Relaxed structures from a DFT study of an ordered monolayer of the aminosilane C22H49NSi (O-H* + R-SiMe2(NMe2) → O-SiMe2R* + HNMe2, R = octadecyl) on hydroxylated α-Al2O3(0001), with 15.3 bridging OH per nm²

They can include metastable forms, forms that only their symmetry keeps from distorting, and reference structures, such as a clean host or a free molecule. Many lattices were held, and may come from another functional. Learned potentials proposed many of the starting structures, and made any amorphous part.

A slab (28 Al, 40 C, 96 H, 48 O and 2 Si atoms), relaxed in rev-vdW-DF2 with the first 20 atoms held:
214
Lattice="-8.9827 3.1117 0 -2.6948 -7.7793 0 0 0 54" pbc="T T F"
Al -3.592 -3.111 1
Al -8.084 -1.556 1
Al 0.001 0 1
Al -4.49 1.556 1
O -4.269 -7.189 1.137
O -8.76 -5.633 1.137
O -5.887 -5.154 1.137
O -3.316 -4.77 1.137
O -10.379 -3.598 1.137
O -7.807 -3.214 1.137
O -5.167 -2.522 1.137
O -2.294 -2.043 1.137
O -9.658 -0.966 1.137
O -6.785 -0.487 1.137
O -4.214 -0.102 1.137
O -8.705 1.453 1.137
Al -1.796 -5.186 2.002
Al -6.287 -3.63 2.002
Al -2.694 -0.518 2.002
Al -7.185 1.038 2.002
Al -4.49 -5.704 2.298
Al -8.983 -4.149 2.301
Al -5.391 -1.037 2.301
Al -9.878 0.52 2.303
O -2.917 -6.155 3.297
O -7.404 -4.597 3.293
O -4.888 -4.103 3.296
O -2.074 -3.73 3.293
O -9.377 -2.558 3.297
O -6.571 -2.175 3.303
O -3.81 -1.49 3.303
O -1.295 -0.998 3.302
O -8.299 0.067 3.314
O -5.791 0.55 3.296
O -2.975 0.934 3.294
O -7.475 2.483 3.301
Al -2.696 -7.776 4.191
Al -3.585 -3.111 4.172
Al -8.087 -1.561 4.193
Al -4.494 1.555 4.166
Al -6.284 -3.624 4.636
Al -10.777 -2.076 4.636
Al -2.697 -0.514 4.641
Al -7.195 1.032 4.652
O -8.571 -5.736 5.472
O -6.066 -5.259 5.485
O -3.32 -4.532 5.479
O -10.571 -3.716 5.481
O -7.789 -2.99 5.521
O -4.999 -2.616 5.527
O -2.468 -2.134 5.519
O -9.467 -1.084 5.495
O -6.961 -0.61 5.539
O -4.217 0.122 5.495
O -1.395 0.472 5.521
O -8.732 1.672 5.539
Al -4.481 -5.697 6.415
Al -8.987 -4.149 6.41
Al -5.385 -1.022 6.471
Al -9.874 0.495 6.452
Al -7.2 -6.193 6.745
Al -3.611 -3.079 6.757
Al -8.08 -1.555 6.808
Al -0.031 0.011 6.813
O -5.661 -6.681 7.616
O -3.081 -6.183 7.633
H -2.301 -5.575 7.628
O -10.122 -5.13 7.575
O -4.765 -4.206 7.619
O -2.069 -3.554 7.604
O -9.292 -2.663 7.599
O -5.666 0.48 7.607
H -7.751 0.634 7.64
O -7.6 -4.669 7.664
H -6.818 -4.068 7.671
O -4.007 -1.549 7.672
H -3.278 -0.882 7.679
O -8.506 -0.002 7.653
O -6.619 -1.956 7.898
O -1.086 -1.038 7.912
H -5.528 -6.409 8.539
H -9.884 -5.052 8.51
H -4.442 -4.478 8.496
H -1.919 -3.319 8.533
H -9.068 -2.922 8.508
H -5.399 0.258 8.514
Si -6.56 -2.057 9.572
Si -1.026 -1.014 9.584
H -3.756 -6.352 9.742
H -7.812 0.941 9.679
H -6.355 -4.545 9.896
H -3.209 -2.222 9.878
H -8.951 -1.244 9.877
H -4.574 -0.602 9.949
H -6.081 0.312 10.184
H -4.778 -3.746 10.251
C -5.872 -3.648 10.314
C -2.215 -2.268 10.345
C -8.293 -1.988 10.347
C -8.304 1.696 10.299
C -4.197 -7.135 10.382
H -1.869 -3.316 10.359
H -8.798 -2.973 10.359
C -5.583 -0.65 10.399
H -2.6 0.782 10.361
H -7.644 2.578 10.409
H -2.318 -5.427 11.17
H -8.416 1.267 11.31
H -6.12 -3.615 11.392
H -2.328 -1.986 11.408
H -8.171 -1.713 11.41
C -3.673 -6.959 11.835
H -4.166 1.037 11.754
C -5.405 -0.712 11.931
C -2.985 -5.603 12.036
H -3.741 -4.797 12.001
H -0.252 0.031 12.097
H -4.666 -1.492 12.194
H -6.347 -0.997 12.437
H -5.777 1.371 12.378
H -10.006 -0.713 12.481
C -4.936 0.653 12.45
H -4.499 -7.073 12.559
C -2.148 -5.463 13.31
H -5.933 -5.33 13.276
H -10.317 -3.104 13.297
C -1.548 -4.06 13.426
H -2.372 -3.321 13.501
H -8.461 0.876 13.63
H -3.517 -0.034 13.934
C -4.344 0.7 13.859
C -6.508 -5.675 14.159
H -2.761 -5.689 14.204
H -7.36 -4.972 14.247
H -4.545 -3.859 14.541
H -8.726 -1.456 14.51
H -0.845 -1.691 14.611
C -9.558 -0.728 14.581
H -5.094 0.396 14.615
C -8.99 0.693 14.587
H -9.692 -5.159 14.787
H -4.773 -6.264 15.309
C -5.607 -5.537 15.384
C -5.041 -4.121 15.498
H -10.06 -0.932 15.547
H -5.877 -3.402 15.606
H -3.009 -2.258 15.718
H -7.188 0.274 15.706
C -8.039 0.982 15.745
C -7.507 2.415 15.75
H -11.053 -4.657 15.795
H -8.233 -3.407 15.978
H -6.158 -5.802 16.307
H -3.213 -4.634 16.537
C -4.05 -3.915 16.64
C -3.496 -2.491 16.686
H -8.554 0.78 16.704
H -8.385 -5.78 16.844
H -4.336 -1.774 16.778
C -9.243 -5.083 16.905
C -8.726 -3.645 16.941
H -1.469 -0.592 16.896
H -9.584 -2.948 17.019
H -6.742 -1.707 17.164
H -4.536 -4.155 17.607
H -1.66 -2.966 17.729
C -2.504 -2.253 17.821
H -9.747 -5.313 17.863
C -1.962 -0.825 17.861
H -2.808 -0.115 17.944
H -6.898 -4.082 18.009
H -2.649 -6.686 18.098
C -7.752 -3.382 18.088
C -7.227 -1.949 18.13
H -8.08 -1.247 18.219
H -5.262 -0.012 18.318
H -2.988 -2.489 18.79
H -9.114 1.826 18.919
H -8.246 -3.619 19.049
C -0.981 -0.58 19.006
C -3.148 -6.929 19.057
H -4.001 -6.226 19.138
H -5.382 -2.385 19.175
H -10.181 -1.872 19.288
C -6.239 -1.69 19.268
C -5.729 -0.25 19.295
H -6.474 -6.065 19.43
H -6.591 0.44 19.388
H -1.474 -0.824 19.967
H -10.297 -4.252 20.124
C -11.16 -3.563 20.21
H -6.721 -1.93 20.235
H -2.55 -4.551 20.339
C -10.662 -2.12 20.255
H -3.861 -0.635 20.323
C -6.943 -6.284 20.408
H -8.699 -0.18 20.407
C -4.731 0.044 20.414
H -7.82 -5.613 20.478
H -2.67 -6.925 21.169
H -8.822 -2.52 21.325
H -1.061 -2.81 21.441
C -9.684 -1.827 21.392
C -9.178 -0.385 21.382
H -5.195 -0.184 21.393
H -5.072 -6.612 21.484
C -5.961 -5.962 21.533
H -5.615 -4.916 21.482
H -10.172 -2.042 22.362
H -6.428 -6.113 22.521
H -7.324 -0.744 22.474
C -8.198 -0.073 22.511
H -7.828 0.964 22.452
H -8.673 -0.204 23.497

A slab (28 Al, 40 C, 96 H, 48 O and 2 Si atoms), relaxed in rev-vdW-DF2 with the first 20 atoms held:
214
Lattice="8.9827 -3.1117 0 -1.7965 9.3351 0 0 0 54" pbc="T T F"
Al 4.492 -1.556 1
Al 0.001 0 1
Al 3.594 3.112 1
Al -0.897 4.668 1
O 7.409 -2.522 1.137
O 2.917 -0.966 1.137
O 5.79 -0.487 1.137
O 8.362 -0.103 1.137
O 1.299 1.069 1.137
O 3.871 1.453 1.137
O 6.511 2.146 1.137
O 2.019 3.702 1.137
O 4.892 4.181 1.137
O 7.464 4.565 1.137
O 0.401 5.737 1.137
O 2.972 6.121 1.137
Al 5.39 1.038 2.002
Al 0.899 2.593 2.002
Al 4.492 5.705 2.002
Al 0.001 7.261 2.002
Al 7.185 -1.035 2.302
Al 2.697 0.518 2.301
Al 6.291 3.629 2.301
Al 1.796 5.188 2.298
O 4.283 0.065 3.308
O 6.788 0.559 3.315
O -0.223 1.624 3.294
O 2.296 2.113 3.286
O 5.116 2.486 3.3
O 0.614 4.048 3.297
O 3.376 4.738 3.295
O 5.891 5.227 3.297
O -1.119 6.286 3.302
O 1.399 6.775 3.298
O 4.211 7.161 3.3
O -0.287 8.709 3.298
Al 8.978 -3.106 4.172
Al 3.597 3.111 4.163
Al -0.893 4.667 4.197
Al 2.696 7.774 4.19
Al 0.891 2.599 4.629
Al 4.495 5.703 4.639
Al -0.006 7.265 4.639
Al 5.397 1.033 4.658
O 3.117 -1.072 5.478
O 1.098 0.957 5.472
O 3.848 1.682 5.485
O -0.612 3.227 5.509
O 2.195 3.607 5.483
O 4.712 4.059 5.482
O 7.441 4.744 5.512
O 0.195 5.649 5.517
O 2.996 6.367 5.51
O 5.783 6.696 5.527
O 5.64 -0.597 5.552
O 6.707 2.029 5.559
Al 2.677 0.513 6.396
Al 1.807 5.244 6.414
Al 7.229 -1.044 6.482
Al 6.264 3.591 6.466
Al 3.548 3.143 6.736
Al 4.521 -1.492 6.812
Al -0.867 4.684 6.815
Al 7.178 6.172 6.755
O 1.547 -0.409 7.601
O 4.053 0.073 7.62
O 5.054 2.616 7.611
O 0.707 4.323 7.644
O 3.203 4.695 7.611
O 5.993 5.079 7.623
H 3.991 5.285 7.626
O 1.494 6.753 7.593
O 8.575 -1.652 7.683
O 7.007 0.413 7.686
H 4.789 0.728 7.66
O 2.324 2.074 7.651
H 0.054 7.993 7.694
H 0.459 1.91 7.763
H 1.138 3.462 7.824
O 5.949 -1.944 7.906
O 7.639 3.013 7.898
H 7.371 0.118 8.54
H 2.626 1.669 8.488
H 5.159 2.87 8.542
H 1.722 6.382 8.464
H 6.168 4.955 8.57
Si 5.89 -1.961 9.591
Si 7.702 3.092 9.577
H 0.105 4.199 9.651
H 5.562 0.513 9.857
H 6.389 6.403 9.932
H 0.748 7.668 9.94
H -0.718 8.636 9.92
H 2 5.891 10.009
H 3.496 4.976 10.088
H 4.06 -0.34 10.209
H 5.441 4.248 10.211
C -0.308 7.668 10.237
C 5.151 -0.388 10.33
H 5.309 2.466 10.305
C 3.058 5.961 10.296
H 8.142 -1.265 10.409
C 6.001 3.319 10.408
C -0.595 4.633 10.38
C 7.56 -2.201 10.468
H 7.559 0.802 10.493
H 1.863 3.714 10.953
H -0.35 7.611 11.337
H 5.384 -0.351 11.41
H 3.05 6.115 11.39
H 6.249 3.352 11.485
H 0.695 2.649 11.719
C 0.145 4.736 11.734
C 1.195 3.624 11.83
H 0.648 5.712 11.853
C 5.631 6.698 11.948
H 0.61 0.401 11.956
H 5.181 5.69 11.987
H 3.809 2.815 12.12
H 6.72 -1.978 12.487
H -0.572 4.66 12.575
C 8.776 -2.674 12.698
H 2.726 1.576 12.76
C 3.171 2.563 12.989
C 2.054 3.605 13.092
H 6.905 4.539 13.135
H -0.061 1.378 13.261
H 5.804 1.62 13.274
H 2.495 4.607 13.266
H 0.304 8.51 13.263
C 7.171 5.481 13.655
H 4.658 0.402 13.852
H 1.422 3.39 13.976
C 5.129 1.37 14.117
C -0.366 8.499 14.147
C 4.042 2.44 14.237
H 1.999 7.047 14.309
H -0.393 6.352 14.446
H 7.719 0.344 14.481
H 4.511 3.419 14.463
H 6.475 5.559 14.514
H 1.685 0.072 14.726
H 6.54 -0.856 15.035
C -0.045 7.259 14.98
H 3.398 2.202 15.108
C 7.018 0.107 15.306
C 1.452 7.13 15.271
C 5.949 1.198 15.395
H 3.842 5.689 15.446
H 0.607 2.2 15.732
H 6.43 2.161 15.656
H 1.437 5.008 15.707
H 1.812 8.065 15.746
H -0.608 7.29 15.933
H 5.263 0.963 16.234
C 1.814 5.944 16.162
H 8.402 -2.114 16.256
C 3.317 5.82 16.414
C -0.109 1.958 16.542
C 7.804 -0.064 16.607
H 5.728 4.418 16.692
H 3.694 6.771 16.84
H 2.478 1.025 16.947
H 3.328 3.714 16.924
H -0.704 4.012 16.877
H 1.29 6.046 17.133
H 7.096 -0.295 17.428
H 1.334 -0.238 17.422
C 3.683 4.671 17.354
C 5.181 4.574 17.643
C 1.771 0.726 17.748
C 0.663 1.774 17.85
H 7.56 3.168 17.899
H 5.538 5.544 18.045
H 4.367 -0.187 18.1
H 5.162 2.492 18.237
H 1.102 2.744 18.156
H 3.136 4.797 18.307
H 1.445 7.859 18.544
C 5.546 3.458 18.623
H -0.042 1.488 18.657
C 3.673 -0.519 18.898
C 7.05 3.342 18.867
C 2.553 0.511 19.045
H 0.444 5.024 19.06
H 6.264 -1.454 19.188
H 7.436 4.31 19.245
H 2.981 1.474 19.383
H 7.038 1.264 19.468
H 5.027 3.631 19.587
H 3.342 6.59 19.618
H 1.856 0.187 19.844
C 7.437 2.228 19.84
C 5.583 -1.803 19.988
C -0.035 5.215 20.041
C 4.469 -0.772 20.179
H 2.335 3.765 20.195
H 0.369 6.186 20.393
H 4.904 0.181 20.539
H -0.043 3.146 20.673
H 6.947 2.406 20.818
H 3.783 -1.117 20.977
C 0.371 4.113 21.019
H 5.382 6.507 21.078
C 1.886 3.98 21.182
C 6.388 -2.08 21.256
H 2.305 4.952 21.503
H 6.872 -1.162 21.63
H 1.895 1.909 21.866
H -0.089 4.31 22.007
H 3.943 6.87 22.061
C 2.291 2.89 22.174
H 3.386 2.798 22.252
H 1.9 3.106 23.182

A slab (28 Al, 40 C, 96 H, 48 O and 2 Si atoms), relaxed in rev-vdW-DF2 with the first 20 atoms held:
214
Lattice="-8.9827 3.1117 0 -2.6948 -7.7793 0 0 0 54" pbc="T T F"
Al -3.592 -3.111 1
Al -8.084 -1.556 1
Al 0.001 0 1
Al -4.49 1.556 1
O -4.269 -7.189 1.137
O -8.76 -5.633 1.137
O -5.887 -5.154 1.137
O -3.316 -4.77 1.137
O -10.379 -3.598 1.137
O -7.807 -3.214 1.137
O -5.167 -2.522 1.137
O -2.294 -2.043 1.137
O -9.658 -0.966 1.137
O -6.785 -0.487 1.137
O -4.214 -0.102 1.137
O -8.705 1.453 1.137
Al -1.796 -5.186 2.002
Al -6.287 -3.63 2.002
Al -2.694 -0.518 2.002
Al -7.185 1.038 2.002
Al -4.488 -5.705 2.296
Al -8.985 -4.148 2.301
Al -5.39 -1.038 2.299
Al -9.879 0.521 2.303
O -2.915 -6.155 3.298
O -7.404 -4.597 3.289
O -4.886 -4.103 3.291
O -2.071 -3.73 3.293
O -9.376 -2.557 3.299
O -6.571 -2.174 3.302
O -3.807 -1.491 3.304
O -1.292 -1.001 3.305
O -8.299 0.069 3.315
O -5.792 0.551 3.294
O -2.974 0.93 3.29
O -7.477 2.483 3.306
Al -2.697 -7.773 4.202
Al -3.582 -3.115 4.172
Al -8.088 -1.556 4.195
Al -4.493 1.555 4.153
Al -6.28 -3.625 4.628
Al -10.773 -2.075 4.641
Al -2.693 -0.519 4.642
Al -7.198 1.037 4.65
O -8.573 -5.729 5.474
O -6.053 -5.267 5.46
O -3.314 -4.532 5.477
O -10.572 -3.715 5.489
O -7.785 -2.989 5.515
O -4.997 -2.618 5.519
O -2.466 -2.137 5.529
O -9.466 -1.084 5.506
O -6.97 -0.605 5.54
O -4.226 0.122 5.487
O -1.383 0.458 5.519
O -8.719 1.657 5.563
Al -4.465 -5.71 6.399
Al -8.983 -4.134 6.418
Al -5.397 -1.022 6.449
Al -9.872 0.491 6.48
Al -7.179 -6.18 6.715
Al -3.617 -3.071 6.761
Al -8.081 -1.585 6.813
Al -8.98 3.098 6.84
O -5.659 -6.702 7.576
O -3.099 -6.202 7.645
O -7.554 -4.662 7.632
O -4.765 -4.222 7.601
H -6.758 -4.081 7.643
O -2.086 -3.544 7.626
O -9.29 -2.662 7.603
H -3.286 -0.852 7.635
O -5.719 0.541 7.588
H -2.318 -5.596 7.658
O -10.087 -5.018 7.669
O -4.021 -1.514 7.65
O -8.521 -0.062 7.697
H -7.697 0.462 7.71
O -6.578 -1.937 7.869
O -1.059 -1.067 7.922
H -6.952 1.922 7.9
H -5.521 -6.473 8.509
H -4.415 -4.511 8.462
H -9.121 -3.033 8.485
H -5.464 0.291 8.494
H -1.88 -3.377 8.56
Si -6.446 -2.05 9.546
Si -1.114 -0.973 9.598
H -11.228 -3.752 9.772
H -4.072 -2.938 9.813
H -3.594 -0.632 9.759
H -8.121 -3.87 9.978
H -9.291 -0.223 10.009
H -5.385 0.202 10.004
H -7.144 0.279 10.131
H -5.315 -4.2 10.17
H -8.883 -2.257 10.216
C -5.059 -3.128 10.252
C -7.956 -2.837 10.332
C -2.716 -0.23 10.277
H -2.763 0.875 10.283
C -11.423 -4.623 10.419
C -1.081 -2.677 10.43
C -6.267 -0.344 10.386
H -7.78 2.589 10.448
H -2.046 -3.215 10.452
H -4.995 -2.913 11.333
H -2.786 -0.532 11.337
H -7.763 -2.895 11.418
H -10.474 -2.445 11.539
H -9.81 0.62 11.49
H -5.24 1.658 11.531
C -2.791 -7.221 11.835
H -3.749 -6.67 11.815
C -6.034 -0.311 11.91
H -5.168 -0.949 12.164
C -10.684 -3.169 12.346
C -5.732 1.127 12.37
H -9.746 -3.739 12.479
H -6.898 -0.728 12.46
H -0.242 -0.283 12.544
H -6.678 1.673 12.547
H -6.563 -4.74 12.833
H -9.409 -1.009 12.973
H -3.932 0.608 13.45
H -2.864 -4.819 13.451
C -1.976 -5.465 13.61
C -4.818 1.26 13.589
C -7.046 -5.075 13.774
H -7.93 -4.419 13.906
C -9.733 -1.485 13.918
H -5.06 -3.134 14.085
H -8.392 0.887 14.099
H -8.893 -2.144 14.215
H -2.216 -6.12 14.471
H -5.325 0.898 14.503
H -1.775 -2.849 14.685
H -5.205 -5.515 14.829
C -6.082 -4.845 14.934
C -5.607 -3.393 15.015
H -6.49 -2.723 15.041
C -9.905 -0.388 14.966
C -8.637 0.461 15.093
H -9.899 -4.941 15.201
H -3.708 -1.376 15.389
H -7.784 -0.198 15.353
H -0.587 -0.848 15.845
H -6.57 -5.127 15.886
H -10.163 -0.829 15.948
C -8.725 1.597 16.111
H -3.831 -3.757 16.2
C -4.722 -3.099 16.224
C -7.438 2.419 16.199
H -8.657 -2.988 16.336
C -4.277 -1.641 16.304
H -5.171 -0.986 16.302
H -6.594 1.747 16.45
H -2.431 0.407 16.721
H -11.03 -3.545 16.968
H -5.27 -3.364 17.149
H -8.965 1.182 17.11
C -10.195 -4.228 17.224
C -8.898 -3.425 17.325
H -2.533 -1.981 17.537
C -3.43 -1.332 17.537
H -7.377 -1.104 17.512
H -8.061 -4.111 17.561
C -2.999 0.13 17.631
H -3.898 0.778 17.634
H -3.859 -5.601 18.068
H -9.775 -1.615 18.123
H -10.442 -4.649 18.219
C -8.952 -2.313 18.372
H -4 -1.604 18.447
C -7.646 -1.528 18.5
H -6.222 0.863 18.609
H -6.824 -2.222 18.765
H -1.255 -0.214 18.863
C -2.156 0.431 18.869
C -4.425 -5.887 18.976
H -5.325 -5.242 18.985
H -8.565 0.263 19.292
H -2.66 -3.814 19.388
H -9.215 -2.75 19.355
C -7.711 -0.402 19.532
C -6.432 0.431 19.607
H -7.763 -4.926 19.658
H -5.574 -0.232 19.835
H -2.724 0.146 19.776
H -2.664 -6.216 20.188
C -3.576 -5.588 20.212
C -3.176 -4.117 20.319
H -4.09 -3.493 20.374
H -7.367 2.2 20.44
H -7.933 -0.831 20.529
H -1.374 -2.047 20.639
C -6.487 1.556 20.642
C -7.919 -5.36 20.663
H -7.042 -6.007 20.854
H -4.13 -5.89 21.123
C -2.275 -3.803 21.513
H -8.837 -3.585 21.546
H -10.346 -1.318 21.456
C -1.868 -2.331 21.586
H -6.654 1.125 21.647
C -7.965 -4.242 21.704
H -7.061 -3.613 21.662
H -2.778 -1.705 21.651
H -2.786 -4.092 22.452
H -8.042 -4.651 22.724
H -9.003 0.491 22.705
C -0.94 -2.016 22.758
H -0.642 -0.956 22.765
H -1.427 -2.236 23.722

A slab (35 Al, 40 C, 99 H, 60 O and 2 Si atoms), relaxed in rev-vdW-DF2 with the first 25 atoms held:
236
Lattice="-9.881 7.7793 0 -2.6948 -7.7793 0 0 0 54" pbc="T T F"
Al -2.694 -7.779 1
Al -3.592 -3.111 1
Al -8.084 -1.556 1
Al -4.49 1.556 1
Al -8.982 3.112 1
O -5.887 -5.154 1.137
O -3.316 -4.77 1.137
O -7.807 -3.214 1.137
O -5.167 -2.522 1.137
O -2.294 -2.043 1.137
O -9.658 -0.966 1.137
O -6.786 -0.487 1.137
O -4.214 -0.102 1.137
O -1.574 0.59 1.137
O -11.277 1.069 1.137
O -8.705 1.453 1.137
O -6.065 2.146 1.137
O -10.557 3.702 1.137
O -7.684 4.181 1.137
O -9.604 6.121 1.137
Al -1.796 -5.186 2.002
Al -6.287 -3.63 2.002
Al -2.694 -0.518 2.002
Al -7.185 1.038 2.002
Al -8.084 5.705 2.002
Al -4.493 -5.704 2.3
Al -5.391 -1.037 2.303
Al -9.878 0.52 2.298
Al -6.286 3.632 2.305
Al -10.778 5.186 2.297
O -2.915 -6.154 3.293
O -4.894 -4.117 3.295
O -2.079 -3.732 3.293
O -6.577 -2.183 3.305
O -3.812 -1.486 3.296
O -1.295 -0.995 3.293
O -11.056 -0.623 3.292
O -8.304 0.07 3.301
O -5.784 0.554 3.302
O -2.979 0.935 3.303
O -10.277 2.117 3.29
O -7.463 2.493 3.3
O -4.708 3.178 3.32
O -9.197 4.734 3.301
O -6.683 5.225 3.303
Al -3.6 -3.114 4.168
Al -8.085 -1.552 4.195
Al -12.569 0.003 4.162
Al -4.492 1.55 4.202
Al -8.979 3.11 4.177
Al -1.8 -5.178 4.632
Al -2.692 -0.514 4.635
Al -7.182 1.038 4.642
Al -8.081 5.706 4.639
Al -6.3 -3.639 4.656
O -3.318 -4.543 5.492
O -7.838 -2.995 5.541
O -4.983 -2.632 5.478
O -2.475 -2.149 5.489
O -9.474 -1.082 5.521
O -6.98 -0.596 5.499
O -4.196 0.123 5.526
O -1.402 0.488 5.515
O -11.451 0.965 5.469
O -8.705 1.687 5.495
O -5.87 2.019 5.513
O -3.361 2.504 5.545
O -10.369 3.596 5.5
O -7.856 4.09 5.526
O -9.612 6.347 5.48
Al -0.902 -2.586 6.42
Al -5.397 -1.038 6.409
Al -9.871 0.529 6.416
Al -4.472 -5.698 6.471
Al -6.28 3.598 6.458
Al -2.706 -7.755 6.735
Al -3.612 -3.091 6.752
Al -8.123 -1.551 6.821
Al -4.465 1.561 6.828
Al -9.005 3.15 6.774
O -3.067 -6.219 7.625
O -4.748 -4.198 7.647
O -2.066 -3.567 7.616
O -6.531 -2.028 7.573
O -4.008 -1.551 7.633
O -1.163 -1.086 7.638
H -3.23 -0.946 7.625
O -11.046 -0.457 7.573
O -7.463 2.669 7.619
H -2.309 -5.588 7.67
H -6.859 -4.014 7.679
O -8.489 0.018 7.683
O -5.658 0.446 7.66
H -7.712 0.628 7.69
O -10.137 2.013 7.669
O -4.909 3.118 7.656
O -9.402 4.692 7.674
H -8.666 5.35 7.658
O -9.195 -2.605 7.913
O -2.953 1.144 7.859
H -4.422 -4.464 8.525
H -1.886 -3.363 8.548
H -6.322 -1.9 8.51
H -0.826 -1.382 8.502
H -10.926 -0.181 8.494
H -5.342 0.123 8.522
H -9.726 1.703 8.497
H -7.274 2.918 8.539
Si -2.759 1.071 9.534
Si -9.243 -2.489 9.575
H -3.088 -1.425 9.583
H -7.299 -0.963 10.03
H -4.307 2.963 9.974
H -9.175 3.337 9.976
H -8.782 6.453 10.013
H -3.012 -6.383 10.068
H -10.09 -0.164 10.12
H -5.192 1.445 10.11
H -6.668 2.789 10.137
H -3.801 -4.793 10.172
H -6.768 -2.68 10.219
C -3.949 -5.876 10.333
C -10.421 -1.201 10.303
C -2.71 -0.685 10.303
C -4.226 1.928 10.327
C -7.599 -1.971 10.369
H -1.658 -0.957 10.528
C -7.093 3.727 10.533
C -8.574 3.511 10.889
H -4.388 -2.702 11.041
H -10.748 1.759 11.289
H -8.998 4.424 11.346
H -4.116 -5.992 11.421
H -10.379 -1.345 11.396
H -8.266 1.44 11.442
H -4.098 1.927 11.419
H -7.759 -1.907 11.461
H -4.511 -0.259 11.456
H -6.536 3.852 11.487
C -3.56 -0.803 11.586
C -3.937 -2.241 11.943
C -8.748 2.345 11.868
H -6.006 -3.969 12.197
H -3.036 -2.842 12.172
C -10.199 2.013 12.216
H -12.093 0.022 12.308
H -3.054 -0.315 12.443
H -10.704 2.908 12.627
H -8.186 2.571 12.798
H -5.743 -1.575 12.923
H -9.608 0.05 12.891
C -4.949 -2.331 13.089
C -5.594 -3.711 13.189
H -0.855 -1.956 13.161
C -10.31 0.848 13.206
H -5.122 2.408 13.192
C -11.714 0.252 13.322
H -4.816 -4.472 13.397
H -2.527 -6.773 13.738
H -8.322 6.036 13.794
H -7.469 -3.043 14.046
H -4.468 -2.058 14.047
H -2.337 -3.851 14.117
C -6.71 -3.831 14.227
H -6.827 0.81 14.166
H -9.955 1.173 14.203
C -4.69 2.575 14.197
C -10.448 6.096 14.196
C -9.071 6.762 14.175
H -3.921 1.789 14.331
H -1.323 -0.948 14.536
H -9.785 4.102 14.742
H -3.855 -5.629 15.055
C -2.034 -3.55 15.139
H -6.578 3.149 15.09
C -10.521 4.855 15.091
H -6.307 -3.635 15.239
H -8.504 -0.872 15.211
H -11.453 -0.781 15.21
C -6.419 0.989 15.181
C -5.791 2.382 15.237
H -5.628 0.228 15.327
H -2.763 -2.777 15.452
H -11.314 2.243 15.775
H -2.711 0.373 15.9
H -8.334 1.511 16.045
C -3.57 -5.348 16.087
C -2.16 -4.755 16.073
H -10.209 5.131 16.117
C -8.101 -0.637 16.216
C -7.521 0.777 16.217
H -5.383 2.56 16.252
H -7.379 5.198 16.328
H -4.291 -4.564 16.392
H -7.287 -1.364 16.394
H -3.008 -7.346 16.702
H -4.311 -1.447 16.721
C -2.456 0.626 16.948
C -3.738 -6.567 16.995
H -1.877 -4.452 17.099
H -10.035 -0.14 17.05
H -7.122 1.004 17.225
C -9.198 -0.835 17.262
H -3.185 1.402 17.256
C -7.035 5.513 17.332
H -8.94 3.521 17.443
H -1.914 -1.394 17.506
H -5.947 -3.272 17.568
H -6.207 4.828 17.596
C -4.054 -1.195 17.77
C -2.639 -0.617 17.821
H -3.489 -6.292 18.038
H -9.024 5.994 18.04
H -4.78 -0.417 18.079
H -3.522 -3.216 18.322
H -8.811 -0.542 18.257
C -8.178 5.34 18.333
C -8.667 3.895 18.448
H -10.551 1.872 18.511
C -5.661 -2.998 18.598
C -4.239 -2.437 18.644
H -7.832 3.254 18.79
H -2.382 -0.37 18.87
H -6.393 -2.253 18.953
H -10.702 4.346 19.029
H -5.765 -3.898 19.224
H -7.853 5.698 19.33
C -9.86 3.722 19.388
C -10.325 2.271 19.517
H -3.971 -2.19 19.688
H -9.492 1.655 19.903
H -2.516 -5.073 20.044
C -11.548 2.11 20.419
H -9.602 4.115 20.391
H -11.875 1.059 20.477
H -11.333 2.453 21.445
